Relaxed surfaces of Sc2S3 (P21/m)

Miller indices refer to the conventional cell with roughly a = 6.4 Å, b = 11.1 Å, c = 20.9 Å, beta = 95.8°. A slab's termination, or an adsorbate's site, needn't be the most stable one. Unless it was free, the lattice is the bulk crystal's, which may come from another functional.

A (001) slab (42 S and 28 Sc atoms), relaxed in r2SCAN+rVV10 with the first 34 atoms held:
70
Lattice="6.3774 0 0 0 11.0598 0 0 0 35.0975" pbc="T T F"
Sc 0.65 0.912 13.048
Sc 3.694 2.765 13.039
Sc 0.65 4.618 13.048
Sc 0.553 8.295 13.075
S 4.918 0.971 14.532
S 1.61 2.765 14.489
S 4.918 4.559 14.532
S 1.549 6.509 14.564
S 4.8 8.295 14.612
S 1.549 10.081 14.564
Sc 5.847 6.437 16.044
Sc 5.847 10.153 16.044
Sc 5.839 2.765 16.053
Sc 2.674 8.295 16.073
S 3.777 6.494 17.536
S 0.527 8.295 17.489
S 3.777 10.096 17.536
S 0.489 0.964 17.561
S 3.74 2.765 17.608
S 0.489 4.566 17.561
Sc 1.592 2.765 19.025
Sc 4.805 8.295 19.045
Sc 4.797 0.907 19.053
Sc 4.797 4.623 19.053
S 2.717 0.979 20.534
S 5.844 2.765 20.485
S 2.717 4.551 20.534
S 5.726 6.501 20.566
S 2.656 8.295 20.608
S 5.726 10.089 20.566
Sc 3.714 2.765 22.023
Sc 3.617 6.442 22.05
Sc 3.617 10.148 22.05
Sc 0.572 8.295 22.058
S 0.567 0.908 8.633
S 3.803 2.765 8.602
S 0.567 4.622 8.633
S 3.739 6.471 8.648
S 0.458 8.295 8.641
S 3.739 10.119 8.648
Sc 4.822 0.88 9.831
Sc 1.672 2.765 9.796
Sc 4.822 4.65 9.831
Sc 1.597 6.524 9.894
Sc 1.597 10.066 9.894
Sc 4.726 8.295 9.975
S 2.583 8.295 11.535
S 2.698 0.981 11.554
S 5.872 2.765 11.581
S 2.698 4.549 11.554
S 5.908 6.417 11.589
S 5.908 10.172 11.589
S 4.736 0.888 23.508
S 4.736 4.642 23.508
S 1.568 6.511 23.544
S 4.772 8.295 23.517
S 1.568 10.079 23.544
S 1.683 2.765 23.563
Sc 5.918 2.765 25.122
Sc 2.67 0.994 25.203
Sc 2.67 4.536 25.203
Sc 5.822 6.41 25.267
Sc 2.594 8.295 25.301
Sc 5.822 10.179 25.267
S 0.527 0.941 26.449
S 0.527 4.589 26.449
S 3.809 2.765 26.457
S 3.699 6.438 26.465
S 0.463 8.295 26.495
S 3.699 10.152 26.465

A (123) slab (126 S and 84 Sc atoms), relaxed in r2SCAN+rVV10 with the first 84 atoms held:
210
Lattice="16.882 0 0 -0.8323 25.0425 0 0 0 26.427" pbc="T T F"
Sc 16.193 18.492 11.068
S 14.254 20.119 11.228
S 13.921 23.837 11.194
Sc 12.248 4.069 11.396
Sc 11.863 7.826 11.431
S 9.827 9.319 11.432
S 14.651 16.533 11.407
S 10.275 5.69 11.546
S 15.099 12.903 11.522
Sc 13.064 14.397 11.523
Sc 12.679 18.154 11.558
S 10.673 2.104 11.725
S 10.173 23.428 11.76
Sc 8.733 3.731 11.886
S 11.093 16.184 11.895
S 10.579 19.703 11.927
Sc 9.05 0.022 12.027
Sc 8.257 7.414 11.956
S 11.52 12.544 12.03
S 6.133 8.81 12.139
Sc 8.647 21.41 12.094
S 7.178 1.705 12.247
S 6.699 5.294 12.18
Sc 15.433 10.25 12.206
Sc 8.947 17.726 12.214
S 6.631 23.007 12.305
Sc 4.567 6.804 12.432
S 7.029 19.453 12.359
S 7.372 15.788 12.521
S 7.8 12.083 12.589
S 2.7 8.477 12.692
Sc 5.877 13.593 12.725
Sc 5.009 21.048 12.688
S 3.356 1.27 12.839
S 2.938 4.914 12.867
S 3.403 19.06 13.034
S 2.995 22.619 12.971
Sc 1.433 2.895 13.087
Sc 0.998 6.656 13.089
S 4.221 11.812 13.126
S 3.8 15.356 13.127
Sc 1.394 20.649 13.233
Sc 1 24.295 13.194
S 16.309 4.546 13.3
S 15.887 8.089 13.301
Sc 2.228 13.245 13.338
Sc 1.793 17.006 13.34
S 16.705 0.841 13.393
S -0.602 22.325 13.456
S 0.288 14.987 13.56
S -0.13 18.631 13.588
Sc 14.232 6.308 13.702
S 0.526 11.424 13.735
Sc 14.267 23.896 13.739
S 12.309 7.818 13.838
S 12.736 4.113 13.906
Sc 15.542 13.097 13.995
S 13.079 0.448 14.068
S 12.645 21.936 14.122
Sc 11.161 2.175 14.213
Sc 4.676 9.651 14.221
S 13.409 14.607 14.247
S 12.93 18.196 14.18
S 13.975 11.092 14.288
Sc 10.629 23.533 14.333
S 8.588 7.357 14.397
Sc 11.059 19.879 14.4
S 9.529 0.198 14.5
S 9.016 3.717 14.532
Sc 11.851 12.488 14.471
Sc 11.375 16.17 14.541
S 9.435 17.797 14.702
S 9.103 21.515 14.667
Sc 7.429 1.747 14.869
Sc 7.044 5.504 14.904
S 5.009 6.998 14.905
S 9.833 14.211 14.881
S 5.457 3.368 15.02
S 10.281 10.582 14.995
Sc 8.246 12.075 14.996
Sc 7.861 15.833 15.031
S 5.355 21.107 15.233
S 5.022 24.825 15.199
Sc 3.915 1.409 15.359
S 1.114 11.833 7.194
S 14.459 11.258 7.44
S 1.491 8.097 7.545
S 14.794 7.881 7.788
Sc 16.476 10.032 7.761
S 15.418 4.37 8.238
Sc -0.154 6.535 8.184
S 15.697 0.683 8.321
S 15.069 21.917 8.404
S 11.57 21.972 8.413
Sc 12.964 9.799 8.538
S 12.213 0.286 8.641
Sc 13.352 5.984 8.648
S 10.824 11.08 8.56
Sc 13.79 2.246 8.73
S 11.503 7.611 8.742
S 11.993 3.953 8.838
Sc 13.376 23.787 8.754
Sc 9.417 9.122 9.006
Sc 13.243 20.353 8.962
S 12.236 18.139 9.083
S 7.536 10.705 9.212
S 12.616 14.533 9.183
S 7.706 7.158 9.279
Sc 2.001 11.689 9.315
S 8.969 14.214 9.329
Sc 9.855 23.483 9.3
S 8.112 3.563 9.422
S 3.853 10.17 9.377
Sc 10.773 15.96 9.396
S 8.152 21.434 9.515
S 7.751 24.915 9.463
S 4.648 3.076 9.637
S 5.15 17.277 9.584
Sc 6.222 5.11 9.739
Sc 5.932 8.92 9.705
S 8.614 17.675 9.691
S 4.237 24.683 9.659
Sc 6.647 1.604 9.825
S 4.303 6.757 9.867
Sc 6.616 19.309 9.933
Sc 6.097 22.965 9.912
Sc 2.284 8.338 9.97
Sc 7.098 15.647 10.041
S 4.738 20.922 10.145
S 0.324 10.088 10.254
S 5.335 13.881 10.284
Sc 3.229 1.148 10.365
S 0.607 6.369 10.517
Sc 9.462 12.005 10.536
S 1.075 2.748 10.574
Sc 3.644 15.608 10.605
S 0.641 24.261 10.586
Sc 15.966 4.359 10.724
S 0.812 20.426 10.744
Sc 16.334 0.765 10.78
S 1.881 13.693 10.759
S 1.298 16.923 10.774
Sc 15.926 22.152 10.804
S 13.467 9.666 10.935
S 14.34 2.463 11.12
S 13.881 6.02 11.099
Sc -0.274 14.912 11.188
Sc 3.501 4.989 15.239
S 6.228 13.881 15.328
S 5.768 17.438 15.307
S 6.641 10.235 15.492
Sc 3.775 19.136 15.647
Sc 3.35 22.792 15.623
S 1.928 2.978 15.653
S 1.345 6.208 15.668
Sc 4.143 15.542 15.703
S 1.582 24.517 15.683
Sc 16.464 4.293 15.822
S 1.753 20.683 15.841
Sc 10.646 7.896 15.891
S 2.619 13.532 15.91
S 2.151 17.153 15.853
S 14.773 6.02 16.143
Sc -0.003 18.753 16.062
S 2.902 9.813 16.173
S 14.538 24.022 16.282
Sc 13.01 4.254 16.386
Sc 13.492 0.592 16.494
Sc 0.942 11.563 16.457
Sc 13.179 21.979 16.515
S 15.805 13.144 16.56
Sc 13.461 18.297 16.602
S 11.494 2.226 16.736
Sc 14.176 10.981 16.722
Sc 13.886 14.791 16.688
S 14.959 2.624 16.843
S 15.46 16.825 16.79
S 15.038 20.26 16.768
S 11.124 23.51 16.912
Sc 9.335 3.941 17.031
S 16.255 9.731 17.05
S 11.996 16.338 17.005
S 11.525 20.029 16.964
S 11.139 5.687 17.098
Sc 1.225 8.213 17.112
S 12.402 12.744 17.148
Sc 9.42 21.46 17.127
S 7.492 5.368 17.244
S 12.572 9.196 17.215
S 7.872 1.762 17.344
Sc 10.691 10.779 17.421
Sc 6.033 24.591 17.465
S 8.115 15.948 17.588
S 8.605 12.29 17.684
Sc 6.319 17.655 17.697
Sc 5.9 21.157 17.673
Sc 6.756 13.917 17.779
S 7.895 19.615 17.786
S 9.284 8.821 17.867
Sc 7.144 10.102 17.889
S 4.206 23.027 18.023
S 7.706 22.972 18.014
S 4.411 19.218 18.106
Sc 3.38 13.366 18.243
S 4.691 15.531 18.188
S 5.314 12.02 18.639
Sc 3.632 9.869 18.666
S 1.735 11.804 18.882
S 5.649 8.643 18.987
S 2.112 8.069 19.233

A (010) slab (42 S and 28 Sc atoms), relaxed in r2SCAN+rVV10:
70
Lattice="6.3774 0 0 2.1111 20.8193 0 0 0 24.2159" pbc="T T F"
S 6.049 1.727 7.195
S 3.444 4.585 7.365
S 1.877 16.549 7.416
S 1.145 7.171 7.523
S 5.954 10.496 7.491
S 3.593 13.251 7.465
S 5.888 19.416 7.503
Sc 3.783 18.126 7.75
Sc 1.719 2.752 7.838
Sc 5.593 5.694 7.848
Sc 1.586 11.876 7.773
Sc 4.981 0.449 9.02
Sc 2.728 14.941 9.119
Sc 6.93 17.869 9.147
Sc 6.801 8.868 9.235
Sc 2.506 5.92 9.343
Sc 4.787 11.885 9.25
S 4.778 16.492 9.278
S 4.645 7.296 9.419
S 2.63 10.376 9.377
S 6.929 13.385 9.37
S 2.599 19.434 9.387
S 2.684 1.42 9.507
S 0.496 4.341 9.477
S 3.687 13.403 11.034
S 5.945 19.343 11.021
S 1.352 7.386 11.13
S 5.889 10.416 11.118
S 1.742 16.432 11.127
S 5.812 1.469 11.193
Sc 1.548 2.712 11.34
S 3.56 4.466 11.287
Sc 1.612 11.896 11.265
Sc 3.815 18.07 11.268
Sc 5.61 5.899 11.39
Sc 2.879 14.921 12.826
Sc 4.674 2.749 12.948
S 4.928 16.354 12.929
Sc 6.941 18.107 12.876
Sc 6.877 8.923 12.951
S 2.677 19.351 13.023
S 6.746 4.387 13.089
S 2.599 10.404 13.098
S 7.137 13.433 13.086
S 2.543 1.476 13.195
S 4.802 7.416 13.182
S 7.993 16.478 14.739
S 5.804 19.399 14.709
S 5.889 1.385 14.829
S 1.559 7.434 14.846
S 5.858 10.444 14.839
S 3.843 13.523 14.797
S 3.711 4.327 14.938
Sc 5.982 14.9 14.873
Sc 3.701 8.935 14.966
Sc 1.688 11.952 14.981
Sc 1.558 2.95 15.069
Sc 5.761 5.878 15.097
Sc 3.508 20.37 15.196
Sc 6.902 8.943 16.443
Sc 2.896 15.126 16.368
Sc 6.77 18.067 16.378
Sc 4.705 2.694 16.466
S 2.6 1.404 16.713
S 2.534 10.324 16.725
S 7.344 13.648 16.693
S 6.611 4.271 16.8
S 4.896 7.569 16.751
S 5.045 16.234 16.851
S 2.439 19.092 17.021

A (132) slab (168 S and 112 Sc atoms), relaxed in r2SCAN+rVV10:
280
Lattice="22.0988 0 0 -9.2287 22.1088 0 0 0 28.7784" pbc="T T F"
S -2.391 11.846 7.275
Sc -3.591 9.942 7.99
S -3.711 17.474 7.954
S 7.277 17.516 8.027
S 10.978 17.662 8.098
S 5.698 8.091 8.409
S -1.997 8.158 8.382
S 16.567 8.365 8.369
S 3.461 17.669 8.428
S 0.146 17.732 8.518
S -7.333 18 8.468
Sc 1.764 15.908 8.942
Sc 9.164 16.354 8.938
S 16.575 4.568 9.031
Sc 18.243 6.575 9.019
Sc 5.508 16.329 9.041
Sc -5.607 16.405 8.99
Sc 3.892 6.469 9.127
S 7.471 14.095 9.094
Sc -1.957 16.336 9.06
S 2.119 4.84 9.286
Sc 7.235 6.543 9.284
S 12.772 4.555 9.381
S 20.009 4.8 9.388
S 3.835 14.343 9.419
S -0.181 14.385 9.388
S 5.656 4.748 9.478
Sc -1.987 12.564 9.521
S -3.718 14.415 9.473
S 14.723 14.396 9.505
S 10.974 14.357 9.553
Sc 12.705 18.141 9.644
S 11.204 10.927 9.81
S 2.046 1.092 9.862
Sc 12.95 12.817 9.945
S 16.584 1.153 10.001
Sc 3.615 2.934 10.031
Sc 18.336 3.128 9.99
Sc 5.629 12.737 10.025
Sc 11.228 2.771 10.132
Sc 14.814 3.184 10.053
Sc 9.311 12.634 10.124
Sc 1.843 18.798 10.054
S 20.213 1.344 10.325
S -3.726 10.733 10.345
S -0.194 10.847 10.314
S 3.906 10.876 10.333
S 13.114 1.292 10.419
S 9.092 1.613 10.36
S 14.612 10.833 10.441
S 7.431 10.871 10.45
S 5.491 1.319 10.46
Sc 16.503 9.071 10.75
Sc -1.828 9.065 10.753
Sc 5.563 9.202 10.857
Sc 9.245 21.646 10.875
Sc -9.07 21.886 10.911
Sc 12.668 9.254 10.997
Sc -5.499 21.624 11.042
Sc 5.586 21.571 10.97
Sc -1.761 21.71 10.951
S -3.608 20.036 11.053
S 11.23 20.105 11.058
S 3.772 20.012 11.218
S -0.016 7.231 11.347
S 14.566 7.438 11.309
S -7.43 20.077 11.298
S 0.023 20.108 11.262
S 3.741 7.24 11.388
S 18.356 7.32 11.379
S 11.05 7.364 11.404
S 1.805 16.669 11.383
S 5.459 16.75 11.443
S 9.219 16.862 11.369
S 7.44 19.965 11.393
S 7.331 7.246 11.5
S -1.94 16.738 11.543
S -5.449 16.792 11.512
Sc 12.839 5.627 11.727
S 12.836 16.773 11.679
Sc -1.912 5.549 11.764
Sc 1.774 5.516 11.755
Sc -3.753 14.926 11.879
Sc 14.721 15.198 11.894
Sc -0.064 15.067 11.978
Sc 3.675 15.126 11.983
Sc 10.956 15.266 11.965
Sc 5.516 5.477 12.14
S -0.008 3.797 12.288
S 1.848 13.228 12.315
S 11.108 3.71 12.38
S 3.667 3.763 12.353
S 14.644 3.819 12.422
S 18.436 3.752 12.404
S 12.876 13.285 12.416
S 7.282 3.761 12.549
S 5.508 13.23 12.495
S 9.252 13.22 12.536
S -1.827 13.267 12.456
Sc -0.008 11.512 12.639
S 16.452 13.337 12.592
Sc 20.241 2.034 12.801
Sc 3.602 11.496 12.791
Sc 14.74 11.553 12.84
Sc 7.335 17.487 12.809
Sc -3.649 18.202 12.842
Sc 9.284 2.025 12.916
Sc 7.466 11.503 12.916
Sc 5.479 1.956 12.974
Sc 12.875 1.973 13.024
S 18.533 0.21 13.24
S -1.753 9.731 13.346
S 16.446 9.748 13.338
S 5.602 9.77 13.298
S 14.75 0.248 13.359
S -0.003 0.266 13.354
S 3.633 0.312 13.42
S 7.452 0.304 13.356
S 11.076 0.285 13.404
S 12.855 9.741 13.421
S 1.821 9.804 13.365
S 9.173 9.708 13.539
Sc 3.656 20.393 13.734
Sc 11.085 20.42 13.716
Sc -0.028 8.001 13.782
Sc 14.715 7.963 13.837
Sc -7.316 20.389 13.787
Sc 0.036 20.412 13.771
Sc 11.051 7.916 13.859
Sc 7.45 20.64 13.872
Sc 7.354 8.03 14.04
S -1.799 6.154 14.302
S 1.803 6.196 14.265
S 12.921 6.215 14.265
S 5.662 18.935 14.272
S 9.188 18.897 14.264
S 12.888 18.904 14.293
S -0.023 15.615 14.409
S -3.708 15.73 14.392
S 3.682 15.681 14.404
S 1.856 18.821 14.387
S -5.534 18.87 14.375
S -1.829 18.936 14.37
S 5.574 6.247 14.513
S 16.554 6.228 14.514
S 9.175 6.289 14.476
S 7.359 15.647 14.485
S 14.585 15.617 14.507
S 11.059 15.654 14.515
Sc 0.023 4.413 14.738
Sc 14.761 4.479 14.941
Sc 18.425 4.526 14.919
Sc 12.797 13.911 14.907
Sc 7.404 4.441 14.997
Sc -1.888 14.14 15.008
Sc -5.508 14.158 15.044
Sc 5.464 14.162 14.992
Sc 9.162 14.131 15.063
S 20.302 2.735 15.24
S 5.555 2.638 15.414
S 9.129 2.711 15.433
S 13.029 2.694 15.44
S 16.621 2.701 15.358
S -0.076 12.138 15.422
S 3.743 12.131 15.359
S -3.699 12.157 15.375
S 7.38 12.177 15.424
S 14.725 12.194 15.419
S 1.775 2.672 15.48
S 10.942 12.232 15.538
Sc 1.898 10.487 15.805
Sc 16.601 10.469 15.754
Sc -0.089 0.939 15.862
Sc 14.735 0.889 15.939
Sc -1.908 10.417 15.862
Sc 1.797 16.349 15.937
Sc 3.775 0.947 15.987
Sc 9.234 10.409 15.978
Sc 12.912 17.064 15.97
Sc 7.385 0.93 16.139
S 0.094 8.682 16.229
S 3.795 21.214 16.186
S 10.994 21.331 16.242
S -7.361 21.321 16.284
S -0.026 21.284 16.323
S 14.831 8.623 16.357
S 3.709 8.679 16.426
S 11.039 8.691 16.374
S 18.368 8.732 16.399
S 7.371 21.266 16.362
S 7.384 8.645 16.49
S -3.7 21.323 16.463
Sc 1.86 6.966 16.638
Sc 9.29 19.286 16.813
Sc -5.527 19.425 16.796
Sc -1.788 19.484 16.8
Sc 5.525 19.353 16.884
Sc 1.901 19.625 16.899
Sc 5.603 6.926 17.023
Sc 9.289 6.893 17.014
Sc 16.636 6.816 17.051
S 7.41 17.778 17.099
S 0.088 17.813 17.235
S 0.045 5.197 17.278
S -7.311 17.801 17.336
S 3.597 17.759 17.267
S 11.119 5.122 17.4
S 18.426 5.078 17.375
S 3.635 5.202 17.39
S 7.392 5.211 17.431
S 12.807 14.586 17.385
S 11.027 17.689 17.409
S -3.657 17.882 17.396
S 14.91 5.004 17.469
S -1.875 14.443 17.516
S 5.578 14.474 17.481
S -5.624 14.539 17.561
Sc 3.647 12.927 17.736
S 9.017 14.446 17.72
S 1.756 14.515 17.725
Sc 16.807 3.188 17.781
Sc -0.091 12.841 17.828
Sc 14.661 12.98 17.808
Sc 1.813 3.24 17.921
Sc 7.218 12.665 17.867
Sc 11.002 12.905 17.903
Sc 9.205 3.377 18.025
Sc 12.972 3.372 18.028
S -0.054 1.571 18.329
S 14.863 1.61 18.337
S 1.886 11.123 18.319
S 3.47 1.566 18.445
S 11.103 1.709 18.433
S -1.715 10.829 18.419
S 16.362 11.15 18.36
S 7.57 1.596 18.464
S 9.262 11.098 18.453
Sc -3.851 9.672 18.647
Sc 14.661 9.258 18.725
Sc 3.762 9.509 18.748
Sc -3.695 15.753 18.725
Sc 10.936 21.917 18.654
Sc 11.14 9.314 18.788
S 12.892 11.289 18.778
Sc 7.297 21.734 18.834
Sc -7.482 21.814 18.754
S 5.331 11.35 18.917
S 18.271 1.515 18.969
Sc 7.541 16.41 19.135
S 9.273 20.194 19.226
S 1.72 7.695 19.301
S 1.866 20.136 19.305
S 5.524 20.155 19.273
Sc 0.135 21.987 19.257
S 9.466 7.643 19.391
S 16.704 7.887 19.397
S -5.687 20.208 19.359
S -1.671 20.166 19.39
Sc 0.142 5.9 19.495
S 5.258 7.603 19.493
Sc 3.485 5.973 19.651
S 12.901 7.874 19.748
Sc -7.36 18.222 19.738
Sc 0.105 18.215 19.718
S 12.776 20.456 19.685
Sc 11.233 5.868 19.76
Sc 3.755 18.146 19.788
Sc 11.083 18.197 19.84
Sc -3.616 18.643 19.836
S 5.481 16.551 20.31
S -1.998 16.819 20.26
S 12.909 4.077 20.409
S 9.374 4.285 20.396
S 1.679 4.351 20.37
S -5.313 16.882 20.35
S 9.269 16.889 20.68
Sc 10.968 2.501 20.788
S 12.969 17.035 20.752
S 1.859 17.078 20.825
S 9.768 0.596 21.503

A (111) slab (84 S and 56 Sc atoms), relaxed in r2SCAN+rVV10:
140
Lattice="12.7668 0 0 4.2402 22.0798 0 0 0 25.2589" pbc="T T F"
S 12.827 8.273 7.4
S 7.518 5.231 7.529
S 14.112 14.421 7.708
S 11.062 21.265 7.718
S 7.856 14.496 7.771
S 8.878 10.912 7.864
S 4.935 20.611 7.902
S 3.81 16.842 8.085
S 1.396 4.784 8.245
Sc 10.734 9.454 8.219
S 10.242 17.072 8.317
S 2.471 11.089 8.414
Sc 12.242 15.871 8.481
Sc 5.937 15.702 8.64
Sc 9.014 21.988 8.567
Sc 5.801 6.172 8.825
Sc 12.217 6.283 8.774
S 2.694 1.464 8.908
Sc 7.294 12.397 8.941
Sc 13.325 12.539 9.05
S 8.946 1.689 9.125
S 3.736 7.61 9.058
Sc 3.671 19.073 9.08
S 4.789 13.643 9.213
Sc 8.673 4.043 9.261
S 10.049 7.448 9.395
Sc 14.225 9.083 9.383
Sc 0.59 2.833 9.542
S 11.21 13.848 9.507
S 8.021 20.126 9.645
Sc 15.479 15.281 9.735
S 14.312 20.085 9.701
S 11.146 4.145 9.762
Sc 9.16 15.503 9.76
Sc 12.219 21.473 9.804
S 4.801 4.238 9.921
Sc 5.878 21.415 9.972
S 12.117 10.408 10.062
S 5.915 10.469 10.177
Sc 2.605 5.635 10.277
S 7.073 16.791 10.439
Sc 3.751 11.775 10.468
S 13.377 16.6 10.536
S 12.282 0.825 10.646
S 5.823 0.795 10.702
S 13.329 7.107 10.827
S 6.868 6.998 10.892
S 8.094 13.219 11.141
S 14.46 13.267 11.144
Sc 3.693 2.143 11.167
Sc 10.323 2.157 11.222
Sc 4.728 8.457 11.3
S 11.181 19.633 11.252
Sc 11.182 8.389 11.435
S 4.706 19.509 11.368
S 1.668 3.642 11.613
S 2.695 9.808 11.731
Sc 12.224 14.594 11.721
S 8.011 3.655 11.757
S 3.748 16.012 11.922
Sc 9.028 20.68 11.873
Sc 15.234 20.727 11.892
S 9.071 9.821 11.979
S 10.263 16.081 12.091
Sc 5.814 5.036 12.164
S 2.677 0.159 12.271
Sc 6.983 11.352 12.299
S 9.08 0.297 12.396
S 3.705 6.409 12.504
Sc 5.903 17.048 12.638
Sc 12.183 17.912 12.621
S 10.14 6.471 12.755
S 4.765 12.582 12.863
Sc 6.862 1.528 12.959
S 11.168 12.721 12.988
Sc 8.032 7.844 13.094
S 7.822 18.879 13.168
S 4.774 3.059 13.28
S 14.337 18.948 13.337
Sc 2.852 14.233 13.366
Sc 9.057 14.28 13.386
S 11.15 3.072 13.528
S 5.834 9.225 13.502
Sc 5.861 20.365 13.538
S 12.177 9.238 13.646
Sc 2.663 4.491 13.824
S 13.38 15.451 13.891
Sc 9.117 4.423 13.959
Sc 3.522 10.722 14.037
S 6.904 15.326 14.007
Sc 10.152 10.737 14.092
S 9.991 21.741 14.118
S 16.393 21.692 14.115
S 13.283 5.773 14.431
S 6.977 5.882 14.367
S 8.023 12.085 14.557
S 14.33 12.055 14.613
S 4.708 18.36 14.723
Sc 10.095 1.105 14.79
S 11.012 18.168 14.82
Sc 11.241 7.244 14.982
S 7.931 2.411 15.082
S 1.729 2.472 15.197
S 9.044 8.642 15.338
Sc 12.208 13.544 15.287
S 2.699 8.735 15.496
Sc 5.866 13.487 15.455
Sc 8.925 19.457 15.499
Sc 15.374 19.679 15.523
S 10.064 14.834 15.614
S 3.774 14.875 15.558
Sc 13.256 10.047 15.716
S 6.876 21.112 15.752
Sc 12.387 3.797 15.876
S 3.796 5.432 15.863
Sc 5.172 8.836 15.998
S 13.296 21.317 16.046
S 4.9 11.19 16.134
Sc 0.52 0.341 16.209
S 10.109 5.27 16.201
Sc 14.414 15.887 16.179
Sc 6.552 0.482 16.318
Sc 8.045 6.708 16.434
S 11.151 11.416 16.351
Sc 1.628 6.597 16.485
Sc 12.149 19.258 16.619
Sc 9.071 12.972 16.691
S 11.374 1.791 16.845
Sc 5.844 19.089 16.778
S 7.844 17.887 16.942
Sc 3.111 3.426 17.04
S 12.449 8.096 17.014
S 14.276 18.118 17.174
S 4.968 1.967 17.395
S 13.15 14.349 17.357
S 7.024 13.695 17.541
S 10.229 20.464 17.488
S 3.974 20.539 17.55
S 6.327 7.649 17.73
S 1.018 4.606 17.859

A (10-1) slab (84 S and 56 Sc atoms), relaxed in r2SCAN+rVV10:
140
Lattice="11.0598 0 0 0 21.252 0 0 0 27.2394" pbc="T T F"
S 2.765 2.313 7.518
S 0.897 8.396 7.628
S 4.633 8.396 7.628
S 8.295 8.474 7.569
S 6.602 2.284 7.71
S 9.988 2.284 7.71
Sc 2.765 9.888 8.348
Sc 8.295 16.373 8.307
Sc 8.295 3.906 8.369
Sc 6.43 9.965 8.431
Sc 10.16 9.965 8.431
Sc 0.997 3.53 8.535
Sc 4.533 3.53 8.535
S 1.014 11.713 8.625
S 4.516 11.713 8.625
S 6.332 17.561 8.7
S 10.258 17.561 8.7
S 2.765 17.81 8.799
S 2.765 5.505 8.986
S 6.406 5.531 9.112
S 10.183 5.531 9.112
S 8.295 11.562 9.079
Sc 8.295 0.969 9.241
Sc 0.956 19.345 9.596
Sc 4.574 19.345 9.596
Sc 2.765 13.004 9.715
Sc 0.982 7.167 9.786
Sc 4.548 7.167 9.786
Sc 8.295 7.289 9.764
S 6.426 20.841 10.169
S 10.163 20.841 10.169
S 8.295 15.004 10.283
S 0.98 14.887 10.401
S 4.55 14.887 10.401
S 2.765 20.911 10.387
S 2.765 8.794 10.634
S 6.476 8.838 10.638
S 10.114 8.838 10.638
S 8.295 2.97 10.718
S 0.82 2.773 10.835
S 4.71 2.773 10.835
Sc 2.765 16.534 11.011
Sc 6.399 16.554 11.06
Sc 10.191 16.554 11.06
Sc 8.295 10.533 11.339
Sc 6.381 4.467 11.548
Sc 10.208 4.467 11.548
S 0.896 18.236 11.842
S 4.634 18.236 11.842
S 8.295 18.251 11.924
Sc 2.765 1.882 12.015
S 8.295 6.132 12.126
S 2.765 12.226 12.077
S 6.491 12.217 12.137
S 10.099 12.217 12.137
S 0.903 6.201 12.293
S 4.627 6.201 12.293
Sc 6.506 20.131 12.585
Sc 10.084 20.131 12.585
Sc 0.907 13.902 12.78
Sc 4.623 13.902 12.78
Sc 8.295 13.87 12.807
Sc 2.765 19.836 12.78
Sc 2.765 7.773 12.928
S 8.295 0.427 13.212
S 0.995 0.27 13.332
S 4.535 0.27 13.332
S 2.765 15.524 13.442
S 6.506 15.565 13.374
S 10.084 15.565 13.374
S 8.295 9.569 13.797
S 6.525 3.57 13.907
S 10.065 3.57 13.907
S 0.976 9.528 13.865
S 4.554 9.528 13.865
S 2.765 3.413 14.027
Sc 8.295 17.32 14.311
Sc 2.765 11.223 14.433
Sc 8.295 5.256 14.459
Sc 6.437 11.191 14.46
Sc 10.153 11.191 14.46
Sc 0.976 4.962 14.654
Sc 4.554 4.962 14.654
S 6.433 18.892 14.946
S 10.156 18.892 14.946
S 0.961 12.876 15.102
S 4.569 12.876 15.102
S 2.765 18.961 15.113
Sc 8.295 1.959 15.224
S 8.295 12.867 15.163
S 2.765 6.842 15.316
S 6.426 6.857 15.397
S 10.164 6.857 15.397
Sc 0.851 20.626 15.691
Sc 4.679 20.626 15.691
Sc 2.765 14.56 15.9
Sc 0.869 8.539 16.179
Sc 4.661 8.539 16.179
Sc 8.295 8.559 16.229
S 6.35 1.068 16.404
S 10.24 1.068 16.404
S 2.765 0.871 16.521
S 0.946 16.254 16.601
S 4.584 16.254 16.601
S 8.295 16.299 16.605
S 6.51 10.206 16.838
S 10.08 10.206 16.838
S 8.295 4.182 16.852
S 2.765 10.089 16.956
S 0.897 4.252 17.071
S 4.633 4.252 17.071
Sc 8.295 12.088 17.525
Sc 2.765 17.804 17.476
Sc 6.512 17.926 17.453
Sc 10.078 17.926 17.453
Sc 6.486 5.747 17.644
Sc 10.104 5.747 17.644
Sc 2.765 2.872 17.999
S 0.876 19.562 18.127
S 4.653 19.562 18.127
S 2.765 13.531 18.16
S 8.295 19.588 18.254
S 8.295 7.283 18.44
S 0.802 7.532 18.539
S 4.728 7.532 18.539
S 6.544 13.38 18.614
S 10.046 13.38 18.614
Sc 6.527 0.31 18.704
Sc 10.063 0.31 18.704
Sc 0.9 15.127 18.808
Sc 4.63 15.127 18.808
Sc 2.765 8.719 18.932
Sc 8.295 15.205 18.891
Sc 2.765 21.187 18.871
S 1.072 1.556 19.529
S 4.458 1.556 19.529
S 6.427 16.696 19.611
S 10.162 16.696 19.611
S 8.295 1.528 19.721
S 2.765 16.619 19.67
